Hexagonal Mg3ZnAs2Cl2 from first principles

The formula and the starting structure were drawn at random, so another structure may well be more stable.

GPAW relaxed the cell in PBEsol, with GPAW's PBE PAW data sets, plane waves to 550 eV, Gaussian smearing of 0.02 eV. That geometry also served for G0W0@PBE (VASP). A copy was also relaxed with the machine-learned potential MACE-MPA-0 and LAK (VASP).

Computing times, on virtual CPUs of a shared server
Method | k-points | One run
PBEsol (GPAW) | 6×6×3 | 2.1 min on 2 CPUs
LAK (VASP) | 6×6×3 | not given
HSE06 (VASP) | 3×3×1 | not given
G0W0@PBE (VASP) | 3×3×1 | not given
MACE-MPA-0 | n/a | under 1 s on 1 CPU
One run is the wall time to compute the 8-atom cell from scratch, at fixed geometry with those k-points, plus any analysis of its bands, orbitals and charges, which differs between methods.

The G0W0@PBE gap is rough, as its k-mesh is coarse.

The crystal is hexagonal (P-6m2). Its primitive cell in POSCAR format:
Mg3ZnAs2Cl2
1.0
4.624 0 0
-2.312 4.0045 0
0 0 10.181
Mg Cl Zn As
3 2 1 2
Direct
0.6667 0.3333 0
0.3333 0.6667 0.7424
0.3333 0.6667 0.2576
0.3333 0.6667 0
0.3333 0.6667 0.5
0.6667 0.3333 0.5
0.6667 0.3333 0.742
0.6667 0.3333 0.258

Zn has 2 As at 2.46 and 3 Cl at 2.67 Å.

Property | Method and value
Band gap (eV) | PBEsol gives 0.31, G0W0@PBE gives 1.31, LAK gives 0.89
Formation energy (eV/atom) | PBEsol gives −0.752, MACE-MPA-0 gives −0.811, LAK gives −0.923
Volume per atom (Å³) | PBEsol gives 23.57, MACE-MPA-0 gives 24.20, LAK gives 24.31
Harmonic-mean electron mass (m_e) | PBEsol gives 0.197
Harmonic-mean hole mass (m_e) | PBEsol gives 0.84
Highest TO phonon at Γ (cm⁻¹) | MACE-MPA-0 gives 285

In PBEsol the gap is nearly direct; the valence edge is mainly As p; the conduction edge is mainly Zn s and Mg s.

At 0 K, PBEsol in the program VASP finds it unstable against strain.